Relaxed crystal structures

ZnCo2O4 (P2/m), relaxed in r2SCAN+U:
{"group": "P2/m", "cell": {"a": 4.791, "b": 2.848, "c": 5.035, "beta": 104.98}, "sites": [["Co", "1a", 0, 0, 0], ["Co", "1e", 0.5, 0.5, 0], ["Zn", "1f", 0, 0.5, 0.5], ["O", "2m", 0.7293, 0, 0.2124], ["O", "2n", 0.2129, 0.5, 0.2068]]}

CoGaO3 (R-3), relaxed in r2SCAN+U:
{"group": "R-3", "cell": {"a": 4.884, "c": 13.2}, "sites": [["Ga", "6c", 0, 0, 0.3604], ["Co", "6c", 0, 0, 0.1569], ["O", "18f", 0.3074, 0.0096, 0.2482]]}
